Relaxed structures from a DFT study of interstitial O at the coincidence interface of B20 CoSi(001) with O-terminated α-quartz SiO2(0001)

They can include metastable forms and reference structures, such as a clean host or a free molecule. Learned potentials proposed many of the starting structures, and made any amorphous part.

A periodic cell (Co64OSi64), relaxed in r2SCAN:
129
Lattice="0 8.7648 8.7648 8.7648 0 8.7648 8.7648 8.7648 0" pbc="T T T"
Si 3.709 3.736 1.498
Co 7.19 5.924 1.541
Si 8.069 8.049 1.505
Co 2.946 1.623 1.67
Co 5.018 5.041 2.825
Co 9.415 9.377 2.837
Si 1.549 2.913 2.921
Si 5.879 7.269 2.866
Si 2.877 5.088 3.696
Si 7.243 5.078 3.692
Co 3.738 7.227 3.732
Co 8.104 7.217 3.747
Si 7.252 9.452 3.687
Si 11.65 9.452 3.724
Co 8.127 11.598 3.715
Co 3.763 2.867 3.774
Co 1.542 3.755 5.027
Co 5.916 3.769 5.013
Co 5.92 8.139 5.012
Co 10.31 8.127 5.024
Si 5.047 1.51 5.062
Si 5.055 5.908 5.062
Si 9.434 5.897 5.061
Si 9.444 10.276 5.062
Co 7.16 1.596 5.888
Si 3.687 3.713 5.896
Si 8.062 3.714 5.867
Co 2.828 5.931 5.917
Co 7.197 5.95 5.925
Co 11.584 5.939 5.923
Si 3.664 8.102 5.887
Si 8.066 8.091 5.882
Si 12.453 8.081 5.887
Co 7.212 10.326 5.914
Co 11.587 10.322 5.934
Si 8.07 12.458 5.866
Si 5.868 2.897 7.243
Co 5.001 5.051 7.215
Co 9.384 5.057 7.195
Si 1.457 7.209 7.198
Si 5.876 7.268 7.25
Co 5.058 9.416 7.188
Co 9.396 9.41 7.203
Co 13.774 9.41 7.204
Si 10.262 11.64 7.25
Si 5.889 11.654 7.241
Co 9.383 13.77 7.192
Si 10.261 7.27 7.25
Co 8.105 2.861 8.099
Si 7.24 5.088 8.063
Si 11.633 5.087 8.064
Co 8.113 7.228 8.117
Co 12.498 7.22 8.116
Co 3.689 7.256 8.104
Si 7.258 9.459 8.069
Si 11.633 9.455 8.073
Si 15.979 9.471 8.051
Co 3.74 11.618 8.106
Co 8.118 11.599 8.114
Co 12.499 11.601 8.115
Si 7.242 13.827 8.061
Si 11.623 13.839 8.073
Co 8.109 15.965 8.097
Si 3.052 9.482 8.153
O 1.382 9.478 8.564
Co 5.92 3.754 9.389
Co 10.309 3.778 9.399
Si 5.049 5.908 9.434
Si 9.439 5.913 9.439
Si 13.823 5.899 9.436
Co 5.923 8.137 9.39
Co 10.31 8.135 9.394
Co 14.689 8.128 9.395
Si 9.442 10.275 9.436
Si 13.825 10.277 9.436
Co 5.924 12.519 9.389
Co 10.311 12.503 9.392
Si 9.403 14.588 9.449
Si 5.087 10.303 9.463
Co 10.293 16.637 9.506
Si 9.406 1.753 9.684
Si 8.03 3.764 10.263
Co 11.587 5.946 10.307
Co 7.193 5.953 10.301
Si 3.695 8.088 10.278
Si 8.066 8.093 10.255
Si 12.456 8.087 10.261
Co 7.209 10.326 10.307
Co 11.588 10.319 10.306
Co 15.997 10.307 10.289
Si 8.065 12.461 10.262
Si 12.458 12.458 10.258
Co 11.608 14.681 10.321
Co 9.402 5.033 11.583
Si 5.872 7.26 11.625
Si 10.262 7.266 11.624
Co 5.023 9.404 11.604
Co 9.393 9.408 11.576
Co 13.786 9.416 11.575
Si 10.265 11.643 11.62
Si 14.649 11.639 11.62
Si 5.88 11.657 11.636
Co 9.385 13.767 11.604
Co 13.774 13.785 11.577
Si 10.261 15.972 11.688
Si 7.239 9.46 12.442
Si 16.011 13.834 12.444
Co 8.107 7.21 12.477
Si 11.639 9.455 12.452
Co 8.109 11.611 12.488
Co 12.504 11.594 12.497
Si 11.641 13.828 12.456
Co 12.504 15.973 12.51
Si 9.437 5.889 13.81
Co 5.904 8.122 13.763
Co 10.317 8.117 13.752
Si 9.451 10.293 13.751
Si 13.825 10.277 13.816
Co 10.31 12.523 13.759
Co 14.692 12.51 13.764
Si 13.818 14.648 13.82
Si 8.02 8.042 14.582
Si 12.458 12.465 14.635
Co 11.574 10.328 14.708
Co 15.956 14.685 14.683
Co 9.212 9.409 15.756
Si 10.245 11.72 15.964
Co 13.776 13.792 15.962
Si 14.635 16.029 16.006

A periodic cell (Co81O85Si116), relaxed in r2SCAN with the first 53 atoms held:
282
Lattice="8.7644 0 0 -4.3822 17.5288 0 0.4487 0.4788 22.386" pbc="T T T"
Si 4.961 2.106 0.055
Si 5.24 7.024 0.192
Co 1.742 8.999 0.379
Si 0.798 11.449 0.407
Si 0.875 2.585 0.453
Si -3.545 15.672 0.505
Si 0.904 15.664 0.513
Co 1.72 0.313 0.612
Co 6.08 4.742 0.554
Co 1.71 4.808 0.555
Si 0.775 6.864 0.585
Co 6.117 9.206 0.722
Co 1.696 13.531 0.729
Co 6.09 0.322 0.773
Co -2.66 13.545 0.801
Si -0.496 4.602 1.247
Si 8.269 0.207 1.279
Si -0.508 8.976 1.32
Si 3.877 13.313 1.329
Si 3.868 0.141 1.441
Co 3.057 2.437 1.383
Si 3.843 4.599 1.356
Co -1.408 6.84 1.446
Co 3.075 6.915 1.446
Si 3.875 9.056 1.356
Co -1.292 11.284 1.366
Si -0.504 13.457 1.439
Co 7.423 2.461 1.516
Co 2.893 11.208 1.535
Co -1.381 15.606 1.588
Co 3.031 15.618 1.562
Si 5.923 9.866 20.24
Si 1.779 1.91 20.289
Si 1.935 6.838 20.293
Si 1.665 12.05 20.29
Si -2.712 14.77 20.303
Si 1.408 17.558 20.334
Si 5.902 5.007 20.362
O 5.599 11.293 20.96
O 2.257 5.487 21.055
O 2.32 0.68 21.152
O 5.605 1.396 21.216
O 0.958 2.953 21.24
O -2.026 13.551 21.185
O 5.63 6.295 21.336
O 5.339 15.816 21.296
O 1.158 16.252 21.252
O 1.503 8 21.426
O 6.083 8.739 21.401
O 1.635 10.843 21.438
O 1.351 13.187 21.415
O 6.093 3.86 21.544
Si -2.283 12.115 22.076
Co 0.839 1.566 2.686
Co 5.195 1.591 2.733
Si 1.711 3.797 2.694
Si 6.04 3.794 2.657
Co 0.845 5.94 2.712
Co 5.189 5.951 2.687
Si 1.692 8.194 2.697
Si 6.045 8.168 2.732
Co 0.76 10.279 2.696
Co 5.203 10.332 2.793
Si -2.732 12.507 2.776
Si 1.663 12.561 2.793
Co 0.808 14.722 2.838
Co 5.154 14.707 2.781
Si -2.722 16.943 2.782
Si 1.69 16.94 2.811
Si -1.322 5.944 3.528
Si 3.072 5.97 3.545
Si -1.349 10.346 3.547
Si 3.057 1.587 3.557
Si 7.448 1.59 3.571
Co -0.4 3.721 3.603
Co 3.94 3.713 3.608
Co -0.435 8.086 3.625
Co 3.947 8.107 3.643
Si 3.05 10.346 3.585
Si -1.347 14.726 3.64
Si 3.043 14.726 3.633
Co -0.454 12.471 3.672
Co 3.918 12.47 3.688
Co -0.445 16.87 3.695
Co 3.946 16.882 3.678
Co 1.745 0.271 4.932
Co 6.144 0.261 4.939
Si 5.276 2.401 4.934
Co 1.772 4.624 4.885
Co 6.147 4.621 4.869
Si 0.894 6.764 4.937
Si 5.269 6.754 4.927
Co 1.747 9.02 4.892
Co 6.117 9.01 4.905
Co -2.653 13.399 4.943
Si 0.883 2.396 4.955
Si 0.864 11.151 4.965
Si 5.251 11.158 4.995
Co 1.738 13.39 4.969
Si -3.534 15.552 5.007
Si 0.874 15.558 5.027
Si -0.476 4.575 5.749
Si -0.515 8.964 5.749
Si 3.868 0.203 5.828
Si 8.247 0.206 5.831
Co 3.029 2.425 5.835
Co 7.412 2.452 5.82
Si 3.907 4.568 5.753
Co -1.354 6.796 5.778
Co 3.031 6.811 5.805
Si 3.883 8.958 5.777
Co -1.371 11.207 5.85
Si 3.869 13.341 5.823
Si -0.501 13.355 5.804
Co -1.385 15.623 5.848
Co 2.979 11.206 5.858
Co 2.999 15.607 5.875
Co 5.22 1.521 7.042
Co 0.781 1.527 7.098
Si 1.723 3.72 7.137
Co 0.868 5.877 7.083
Co 5.25 5.884 7.066
Si 1.729 8.107 7.148
Si 6.089 8.123 7.107
Co 0.836 10.222 7.064
Co 5.18 10.264 7.118
Co 0.83 14.678 7.128
Co 5.153 14.692 7.143
Si 6.11 3.715 7.187
Si -2.719 12.52 7.19
Si -2.722 16.908 7.196
Si 1.692 16.964 7.293
Si 1.659 12.474 7.351
Si 3.109 5.919 7.938
Si -1.254 5.971 7.933
Co -0.407 8.068 7.94
Si 3.011 10.271 7.944
Si -1.361 14.657 7.852
Si 2.958 14.652 7.948
Si 3.183 1.553 8.038
Si 7.393 1.551 8.039
Co -0.38 3.701 7.998
Co 3.973 3.715 7.956
Si -1.218 10.401 8.036
Co 3.915 12.456 8.013
Co -0.527 12.57 8.025
Co 3.942 8.045 8.052
Co -0.437 16.835 8.143
Co 3.889 16.89 8.089
Co 1.702 0.314 9.197
Co 6.31 4.665 9.244
Co 6.177 9.029 9.176
Co 1.819 4.613 9.282
Si 5.353 6.746 9.326
Co -2.734 13.357 9.322
Si 0.911 6.775 9.429
Co 1.814 8.884 9.405
Co 0.716 11.082 9.439
Si 5.263 11.101 9.45
Co 1.68 15.979 9.402
Si 0.927 2.419 9.533
Co 5.448 0.936 9.555
Co 1.92 13.317 9.594
Si -2.666 15.662 9.707
Co 3.963 15.013 9.819
Co -0.48 14.759 9.863
Co 7.51 2.51 10.031
Si 4.107 4.565 10.022
Si -0.46 9.099 9.99
Co 2.962 11.062 9.993
Co 3.12 2.394 10.053
Si -0.343 4.689 10.146
Co -1.247 6.969 10.122
Co 3.085 6.628 10.242
Si 4.062 9.011 10.153
Si 3.127 17.518 10.199
Si -0.826 12.546 10.359
Si -0.829 17.581 10.43
Si 4.085 12.926 10.568
O 5.417 4.106 11.023
Si 5.474 2.393 11.267
Si 1.688 14.745 11.256
Si 1.615 9.993 11.418
Si 1.976 5.085 11.45
O 4.068 8.042 11.579
O 3.798 17.656 11.722
O 0.274 4.932 11.899
O -1.203 12.137 11.925
O 7.177 6.772 11.964
O 0.176 14.943 11.962
O -1.158 17.11 11.999
O 6.864 2.3 12.248
O 0.145 9.94 12.206
O 4.36 12.826 12.195
O 4.2 2.329 12.321
O 2.55 14.717 12.65
O 2.585 4.389 12.779
O 2.493 9.677 12.782
Si 7.872 1.182 12.927
Si -0.657 5.952 12.929
Si -0.567 11.151 13.038
Si -0.52 16.01 12.998
Si 3.622 8.565 13.077
Si 3.654 13.741 13.321
Si 3.644 3.36 13.447
O 0.4 1.964 13.527
O 0.47 6.828 13.684
O 4.851 9.25 13.824
O 0.498 12.011 13.888
O -1.519 15.166 13.928
O 7.363 4.987 13.984
O 3.023 7.359 13.968
O -1.597 10.417 14.011
O 4.721 14.688 14.035
O 0.506 16.782 13.952
O 4.799 4.238 14.121
O 7.246 0.341 14.153
O 2.99 12.755 14.4
O 2.871 2.413 14.481
Si 1.642 7.041 14.769
Si 6.037 9.633 14.834
Si 1.344 2.043 14.857
Si -2.69 14.619 14.889
Si 6.147 4.552 14.951
Si 1.604 12.257 15.039
Si 1.665 17.187 14.988
O -2.409 13.114 15.43
O 1.326 0.59 15.537
O 6.58 8.275 15.532
O 1.833 5.694 15.622
O 6.559 3.199 15.725
O 1.258 8.29 15.717
O 1.921 10.87 15.787
O 2.132 15.851 15.779
O 0.907 3.202 15.895
O 5.513 0.769 16.035
O 5.847 5.757 15.985
O 5.522 10.644 15.983
O 1.074 13.403 16.053
O -2.897 15.547 16.179
Si 1.48 9.587 16.647
Si 5.887 12.091 16.606
Si 1.387 4.54 16.67
Si 6.106 7.201 16.654
Si -3.015 17.05 16.739
Si 5.998 2.117 16.796
Si 1.529 14.76 16.826
O 4.715 7.699 17.312
O 4.542 12.605 17.328
O 0.092 9.949 17.386
O 0.08 5.004 17.488
O 0.216 15.377 17.527
O 4.739 2.743 17.568
O 2.663 4.343 17.64
O 4.381 17.152 17.591
O -1.685 17.291 17.616
O 2.637 9.296 17.724
O -1.662 11.928 17.673
O 7.209 1.782 17.802
O 7.252 7.082 17.789
O 2.669 14.384 17.912
Si 3.819 8.459 18.418
Si -0.63 10.938 18.433
Si 3.774 3.59 18.542
Si 3.786 13.386 18.52
Si -0.66 16.373 18.463
Si 8.179 0.759 18.594
Si -0.55 6.026 18.559
O 0.699 1.55 19.13
O 0.341 17.447 19.136
O 4.736 9.512 19.232
O 0.465 11.826 19.233
O 4.72 4.659 19.342
O 0.64 6.805 19.301
O 4.902 14.191 19.341
O 3.196 7.393 19.443
O -1.434 10 19.473
O 3.032 12.306 19.484
O -1.51 15.435 19.466
O 3.051 2.634 19.589
O 7.299 5.185 19.599
O 2.917 17.574 19.746

A periodic cell (Co81O85Si116), relaxed in r2SCAN with the first 53 atoms held:
282
Lattice="8.7644 0 0 -4.3822 17.5288 0 0.4487 0.4788 22.386" pbc="T T T"
Si 4.961 2.106 0.055
Si 5.24 7.024 0.192
Co 1.742 8.999 0.379
Si 0.798 11.449 0.407
Si 0.875 2.585 0.453
Si -3.545 15.672 0.505
Si 0.904 15.664 0.513
Co 1.72 0.313 0.612
Co 6.08 4.742 0.554
Co 1.71 4.808 0.555
Si 0.775 6.864 0.585
Co 6.117 9.206 0.722
Co 1.696 13.531 0.729
Co 6.09 0.322 0.773
Co -2.66 13.545 0.801
Si -0.496 4.602 1.247
Si 8.269 0.207 1.279
Si -0.508 8.976 1.32
Si 3.877 13.313 1.329
Si 3.868 0.141 1.441
Co 3.057 2.437 1.383
Si 3.843 4.599 1.356
Co -1.408 6.84 1.446
Co 3.075 6.915 1.446
Si 3.875 9.056 1.356
Co -1.292 11.284 1.366
Si -0.504 13.457 1.439
Co 7.423 2.461 1.516
Co 2.893 11.208 1.535
Co -1.381 15.606 1.588
Co 3.031 15.618 1.562
Si 5.923 9.866 20.24
Si 1.779 1.91 20.289
Si 1.935 6.838 20.293
Si 1.665 12.05 20.29
Si -2.712 14.77 20.303
Si 1.408 17.558 20.334
Si 5.902 5.007 20.362
O 5.599 11.293 20.96
O 2.257 5.487 21.055
O 2.32 0.68 21.152
O 5.605 1.396 21.216
O 0.958 2.953 21.24
O -2.026 13.551 21.185
O 5.63 6.295 21.336
O 5.339 15.816 21.296
O 1.158 16.252 21.252
O 1.503 8 21.426
O 6.083 8.739 21.401
O 1.635 10.843 21.438
O 1.351 13.187 21.415
O 6.093 3.86 21.544
Si -2.283 12.115 22.076
Co 0.835 1.575 2.685
Co 5.19 1.598 2.734
Si 1.706 3.807 2.691
Si 6.036 3.802 2.656
Co 0.835 5.951 2.714
Co 5.181 5.96 2.691
Si 1.687 8.204 2.699
Si 6.039 8.178 2.736
Co 0.755 10.288 2.699
Co 5.196 10.339 2.796
Si -2.733 12.514 2.776
Si 1.663 12.568 2.794
Co 0.807 14.729 2.837
Co 5.155 14.715 2.778
Si 1.689 16.949 2.811
Si -2.72 16.953 2.779
Si -1.333 5.965 3.532
Si 3.062 5.99 3.547
Si 3.052 1.602 3.557
Si 7.441 1.604 3.569
Co -0.41 3.742 3.597
Co 3.931 3.73 3.606
Co -0.447 8.107 3.629
Co 3.935 8.127 3.646
Si -1.354 10.36 3.552
Si 3.042 10.36 3.591
Si -1.345 14.741 3.64
Si 3.045 14.737 3.629
Co -0.457 12.485 3.671
Co 3.915 12.483 3.685
Co -0.449 16.888 3.695
Co 3.945 16.902 3.667
Co 1.737 0.296 4.928
Co 6.126 0.282 4.938
Si 0.872 2.422 4.947
Si 5.254 2.42 4.938
Co 6.123 4.646 4.861
Co 1.751 4.653 4.877
Si 0.877 6.796 4.938
Si 5.251 6.783 4.933
Co 1.729 9.044 4.899
Co 6.103 9.032 4.911
Co -2.654 13.418 4.935
Si 0.857 11.175 4.973
Si 5.243 11.177 4.997
Co 1.734 13.411 4.969
Si -3.527 15.577 4.992
Si 0.869 15.576 5.024
Si -0.503 4.618 5.731
Si 3.883 4.602 5.741
Si 3.855 0.239 5.829
Si 8.246 0.242 5.807
Co 3.009 2.453 5.833
Co 7.393 2.483 5.796
Co -1.379 6.841 5.785
Co 3.008 6.851 5.816
Si -0.528 8.996 5.766
Si 3.862 8.991 5.787
Si -0.498 13.383 5.798
Si 3.869 13.368 5.814
Co 3.002 15.641 5.848
Co -1.382 15.659 5.845
Co -1.378 11.231 5.857
Co 2.969 11.236 5.869
Co 5.189 1.544 7.065
Co 0.774 1.566 7.095
Si 1.688 3.764 7.123
Co 0.825 5.927 7.079
Co 5.197 5.927 7.074
Si 6.061 8.164 7.128
Co 0.82 10.277 7.085
Co 5.163 10.292 7.119
Co 0.837 14.711 7.138
Co 5.168 14.734 7.12
Si 6.085 3.75 7.17
Si 1.689 8.155 7.166
Si -2.725 12.547 7.17
Si -2.716 16.952 7.206
Si 1.665 16.981 7.271
Si 1.655 12.503 7.369
Si -1.353 14.69 7.836
Co 3.94 3.761 7.922
Si -1.301 6.017 7.937
Si 3.044 5.969 7.943
Si 3.011 14.747 7.912
Si 7.386 1.568 7.966
Co -0.423 3.791 7.958
Co -0.445 8.126 7.982
Si 2.984 10.315 7.977
Co 3.928 12.484 8.008
Co -0.55 12.606 8.001
Si 3.145 1.617 8.069
Co 3.893 8.098 8.08
Si -1.212 10.428 8.079
Co 3.888 16.956 8.053
Co -0.469 16.869 8.195
Co 1.676 0.385 9.225
Co 6.168 4.728 9.205
Co 6.144 9.077 9.207
Co 1.706 4.666 9.261
Si 5.303 6.812 9.341
Co -2.747 13.418 9.292
Si 0.826 6.821 9.443
Si 5.244 11.139 9.437
Co 1.727 16.032 9.395
Si 0.779 2.453 9.51
Co 1.754 8.938 9.466
Co 0.656 11.172 9.485
Co 2.021 13.495 9.461
Co 5.457 0.865 9.572
Si -2.568 15.72 9.697
Co -0.435 14.657 9.845
Co 4.035 15.133 9.792
Co 7.21 2.657 9.861
Si 4.036 4.686 9.93
Co 3.016 11.155 10.005
Co 3.068 2.538 10.104
Co -1.33 6.997 10.134
Si -0.529 9.137 10.127
Si -0.504 4.74 10.163
Co 2.981 6.686 10.242
Si 4.005 9.048 10.194
Si 3.207 17.606 10.178
Si -0.998 12.516 10.351
Si 4.127 13.038 10.522
Si -0.861 17.721 10.469
O 1.554 11.473 11.236
Si 1.677 14.817 11.228
Si 5.666 2.126 11.373
Si 1.89 5.094 11.418
Si 1.516 9.853 11.498
O 4.04 8.066 11.62
O 3.805 17.695 11.729
O 0.191 4.946 11.883
O -1.272 12.05 11.917
O 0.15 14.967 11.927
O 4.229 2.717 11.993
O 7.101 6.791 11.992
O -1.124 17.188 12.033
O -0.091 9.701 12.076
O 4.339 12.88 12.152
O 2.531 14.756 12.621
O 6.482 1.863 12.784
O 2.488 4.464 12.792
Si -0.734 5.945 12.935
O 2.302 9.497 12.877
Si -0.687 10.989 12.98
Si -0.531 16.02 12.992
Si 7.826 0.983 13.088
Si 3.521 8.471 13.128
Si 3.601 3.425 13.331
Si 3.585 13.728 13.297
O 0.294 1.907 13.599
O 0.384 6.793 13.729
O 7.285 4.933 13.945
O -1.785 10.285 13.886
O 0.379 11.724 13.935
O -1.586 15.177 13.873
O 2.969 7.204 13.957
O 4.643 9.21 13.977
O 0.537 16.716 13.964
O 4.727 4.224 14.127
O 4.649 14.607 14.098
O 2.866 2.298 14.204
O 2.835 12.704 14.277
O 3.065 17.484 14.272
Si 1.391 1.972 14.799
Si 1.586 6.975 14.784
Si 6.097 4.496 14.941
Si 5.936 9.563 14.854
Si -2.715 14.584 14.874
Si 1.525 12.13 15.003
Si 1.714 17.022 15.025
O -2.396 13.08 15.409
O 1.443 0.528 15.491
O 6.53 8.206 15.508
O 6.521 3.142 15.696
O 1.766 5.65 15.658
O 1.252 8.249 15.714
O 1.985 10.803 15.785
O 2.071 15.664 15.81
O 1.05 3.118 15.883
O 5.601 0.67 16.023
O 5.815 5.688 15.992
O 5.559 10.607 16.021
O 0.986 13.255 16.047
O -2.887 15.505 16.176
Si 6.115 7.129 16.649
Si 1.502 9.538 16.648
Si 5.916 12.072 16.605
Si 1.42 4.465 16.695
Si -2.983 17.015 16.718
Si 6.012 2.047 16.778
Si 1.458 14.594 16.851
O 4.574 12.582 17.339
O 4.762 7.636 17.371
O 0.12 9.932 17.389
O 4.742 2.646 17.563
O 2.729 4.322 17.623
O 0.116 4.853 17.559
O 0.175 15.263 17.559
O -1.66 17.248 17.606
O 4.406 17.159 17.557
O 7.326 6.996 17.71
O 2.658 9.227 17.716
O -1.626 11.926 17.664
O 7.237 1.777 17.785
O 2.611 14.246 17.929
Si 3.845 8.425 18.436
Si -0.611 10.925 18.428
Si 3.81 3.542 18.532
Si 3.797 13.333 18.538
Si -0.647 16.331 18.465
Si 8.195 0.747 18.581
Si -0.513 5.961 18.551
O 0.711 1.539 19.125
O 0.366 17.408 19.115
O 4.742 9.511 19.227
O 0.479 11.824 19.223
O 4.758 4.619 19.316
O 0.67 6.782 19.265
O 4.894 14.191 19.339
O 3.223 7.383 19.48
O -1.432 10 19.469
O 3.064 12.255 19.521
O -1.507 15.436 19.49
O 3.058 2.624 19.593
O 7.309 5.197 19.62
O 2.919 17.575 19.733

A periodic cell (Co81O85Si116), relaxed in r2SCAN with the first 53 atoms held:
282
Lattice="8.7644 0 0 -4.3822 17.5288 0 0.4487 0.4788 22.386" pbc="T T T"
Si 4.961 2.106 0.055
Si 5.24 7.024 0.192
Co 1.742 8.999 0.379
Si 0.798 11.449 0.407
Si 0.875 2.585 0.453
Si -3.545 15.672 0.505
Si 0.904 15.664 0.513
Co 1.72 0.313 0.612
Co 6.08 4.742 0.554
Co 1.71 4.808 0.555
Si 0.775 6.864 0.585
Co 6.117 9.206 0.722
Co 1.696 13.531 0.729
Co 6.09 0.322 0.773
Co -2.66 13.545 0.801
Si -0.496 4.602 1.247
Si 8.269 0.207 1.279
Si -0.508 8.976 1.32
Si 3.877 13.313 1.329
Si 3.868 0.141 1.441
Co 3.057 2.437 1.383
Si 3.843 4.599 1.356
Co -1.408 6.84 1.446
Co 3.075 6.915 1.446
Si 3.875 9.056 1.356
Co -1.292 11.284 1.366
Si -0.504 13.457 1.439
Co 7.423 2.461 1.516
Co 2.893 11.208 1.535
Co -1.381 15.606 1.588
Co 3.031 15.618 1.562
Si 5.923 9.866 20.24
Si 1.779 1.91 20.289
Si 1.935 6.838 20.293
Si 1.665 12.05 20.29
Si -2.712 14.77 20.303
Si 1.408 17.558 20.334
Si 5.902 5.007 20.362
O 5.599 11.293 20.96
O 2.257 5.487 21.055
O 2.32 0.68 21.152
O 5.605 1.396 21.216
O 0.958 2.953 21.24
O -2.026 13.551 21.185
O 5.63 6.295 21.336
O 5.339 15.816 21.296
O 1.158 16.252 21.252
O 1.503 8 21.426
O 6.083 8.739 21.401
O 1.635 10.843 21.438
O 1.351 13.187 21.415
O 6.093 3.86 21.544
Si -2.283 12.115 22.076
Co 0.836 1.571 2.687
Co 5.19 1.594 2.736
Si 1.707 3.801 2.691
Si 6.036 3.797 2.655
Co 0.838 5.946 2.711
Co 5.184 5.956 2.686
Si 1.691 8.201 2.695
Si 6.043 8.175 2.73
Co 0.759 10.287 2.693
Co 5.202 10.341 2.789
Si -2.73 12.516 2.776
Si 1.664 12.569 2.792
Co 0.806 14.729 2.838
Co 5.154 14.714 2.78
Si -2.721 16.95 2.782
Si 1.688 16.946 2.812
Si -1.329 5.956 3.528
Si 3.067 5.982 3.543
Si -1.348 10.359 3.544
Si 3.052 1.597 3.56
Si 7.443 1.597 3.569
Co -0.406 3.732 3.597
Co 3.933 3.72 3.606
Co -0.44 8.101 3.621
Co 3.944 8.121 3.639
Si 3.049 10.357 3.584
Si -1.347 14.741 3.642
Si 3.043 14.738 3.631
Co -0.455 12.485 3.671
Co 3.917 12.485 3.683
Co -0.449 16.884 3.698
Co 3.944 16.894 3.672
Co 1.737 0.289 4.934
Co 6.13 0.274 4.942
Si 5.257 2.411 4.941
Co 1.766 4.638 4.873
Co 6.132 4.632 4.858
Si 0.887 6.782 4.927
Si 5.26 6.771 4.923
Co 1.74 9.034 4.889
Co 6.116 9.027 4.899
Co -2.653 13.418 4.938
Si 0.876 2.415 4.955
Si 0.863 11.167 4.96
Si 5.254 11.178 4.984
Co 1.733 13.409 4.966
Si -3.533 15.572 5.004
Si 0.868 15.574 5.027
Si -0.497 4.6 5.73
Si 3.892 4.587 5.745
Si 3.856 0.23 5.836
Si 8.249 0.223 5.818
Co 3.014 2.447 5.844
Co 7.396 2.468 5.802
Co -1.367 6.827 5.772
Co 3.021 6.832 5.802
Si -0.517 8.981 5.753
Si 3.879 8.982 5.77
Co -1.366 11.232 5.847
Co 2.975 11.236 5.841
Si -0.503 13.382 5.802
Si 3.869 13.368 5.814
Co 2.997 15.628 5.869
Co -1.389 15.652 5.854
Co 0.839 5.896 7.041
Co 5.201 1.531 7.067
Co 0.774 1.556 7.103
Co 5.21 5.909 7.058
Si 1.695 8.116 7.147
Si 6.082 8.154 7.102
Co 0.827 10.251 7.067
Co 5.191 10.306 7.101
Co 0.826 14.702 7.134
Co 5.156 14.723 7.139
Si 6.094 3.739 7.174
Si 1.704 3.764 7.15
Si -2.718 12.553 7.183
Si -2.721 16.941 7.214
Si 1.656 12.499 7.349
Si 1.67 16.965 7.281
Co 3.95 3.754 7.94
Si -1.263 6.007 7.935
Si 3.048 5.971 7.947
Si 3.025 10.311 7.907
Si -1.367 14.691 7.856
Si 2.968 14.682 7.943
Si 7.392 1.536 7.965
Co -0.412 3.78 7.967
Co -0.415 8.089 7.959
Co 3.922 8.109 8.002
Si -1.22 10.43 8.033
Co 3.916 12.497 7.998
Co -0.538 12.612 8.022
Si 3.154 1.604 8.069
Co 3.887 16.916 8.086
Co -0.462 16.868 8.182
Co 1.674 0.374 9.224
Co 6.171 4.735 9.193
Co 6.165 9.074 9.163
Co 1.734 4.677 9.339
Si 5.324 6.821 9.298
Co 1.759 8.973 9.337
Co -2.746 13.389 9.324
Co 0.686 11.149 9.435
Si 5.252 11.143 9.427
Co 1.701 15.997 9.394
Si 0.777 2.441 9.502
Co 5.418 0.851 9.586
Co 1.923 13.365 9.577
Si -2.647 15.705 9.711
Co 7.18 2.636 9.832
Si 0.889 6.911 9.828
Co 3.979 15.047 9.819
Si 4.035 4.696 9.946
Co 2.935 11.112 9.946
Co -0.473 14.742 9.867
Si -0.498 9.138 10.02
Co 3.062 2.507 10.092
Si -0.535 4.73 10.147
Co -1.317 6.996 10.138
Si 4.044 9.087 10.139
Co 3.169 6.787 10.158
Si 3.157 17.587 10.182
Si -0.87 12.558 10.373
Si -0.889 17.694 10.489
Si 4.071 12.96 10.56
Si 1.681 14.785 11.249
Si 5.649 2.131 11.372
Si 1.577 10.041 11.362
Si 1.668 4.987 11.511
O 1.652 6.654 11.46
O 4.122 8.177 11.592
O 3.777 17.687 11.724
O -1.238 12.134 11.939
O 0.159 14.998 11.94
O 4.245 2.798 11.991
O 0.01 4.753 11.952
O 7.114 6.801 11.993
O 0.08 9.906 12.127
O -1.148 17.193 12.062
O 4.298 12.803 12.19
O 2.532 14.732 12.647
O 2.436 9.748 12.737
O 6.457 1.853 12.782
O 2.451 4.474 12.821
Si -0.814 5.891 12.964
Si -0.626 11.096 13.018
Si -0.511 16.044 13.013
Si 7.807 0.982 13.083
Si 3.539 8.617 13.072
Si 3.562 3.42 13.342
Si 3.614 13.732 13.32
O 0.264 1.921 13.587
O 0.298 6.652 13.848
O 7.115 4.918 13.926
O 2.881 7.396 13.898
O 4.702 9.273 13.944
O -1.683 10.333 13.934
O 0.444 11.904 13.914
O -1.52 15.193 13.932
O 4.722 14.643 14.017
O 0.566 16.76 13.958
O 2.834 2.234 14.136
O 4.604 4.21 14.249
O 3.078 17.493 14.285
O 2.91 12.775 14.398
Si 1.365 2.003 14.781
Si 1.562 7.02 14.772
Si 5.983 9.6 14.846
Si -2.693 14.612 14.878
Si 6.006 4.5 14.997
Si 1.567 12.183 15.045
Si 1.728 17.032 15.04
O -2.399 13.111 15.43
O 1.391 0.596 15.543
O 6.531 8.223 15.502
O 6.491 3.154 15.732
O 1.91 5.745 15.687
O 1.168 8.278 15.707
O 1.078 3.226 15.795
O 1.972 10.799 15.752
O 2.074 15.662 15.812
O 5.783 5.708 16.041
O 5.583 10.631 16.021
O 5.613 0.665 16.053
O 1.008 13.253 16.13
O -2.922 15.541 16.163
Si 1.468 9.555 16.638
Si 5.904 12.097 16.617
Si 1.456 4.541 16.661
Si 6.101 7.165 16.657
Si -3.008 17.042 16.731
Si 6.001 2.048 16.807
Si 1.465 14.62 16.885
O 4.544 12.598 17.327
O 4.746 7.691 17.357
O 0.095 9.986 17.371
O 0.124 4.932 17.491
O 4.722 2.636 17.583
O 2.712 4.319 17.642
O 0.171 15.292 17.562
O 4.383 17.157 17.577
O -1.677 17.26 17.613
O 7.302 7.036 17.733
O 2.62 9.239 17.713
O -1.658 11.965 17.701
O 7.229 1.793 17.813
O 2.616 14.298 17.974
Si 3.822 8.451 18.433
Si -0.629 10.954 18.434
Si 3.8 3.547 18.545
Si -0.523 5.983 18.536
Si 3.791 13.346 18.543
Si -0.658 16.349 18.471
Si 8.188 0.754 18.596
O 0.714 1.542 19.123
O 0.36 17.422 19.119
O 4.723 9.525 19.239
O 0.468 11.837 19.234
O 4.749 4.624 19.324
O 0.658 6.782 19.279
O 4.903 14.184 19.34
O 3.212 7.391 19.469
O -1.437 10.002 19.464
O 3.059 12.258 19.514
O -1.508 15.445 19.494
O 3.061 2.628 19.611
O 7.302 5.188 19.594
O 2.921 17.576 19.749
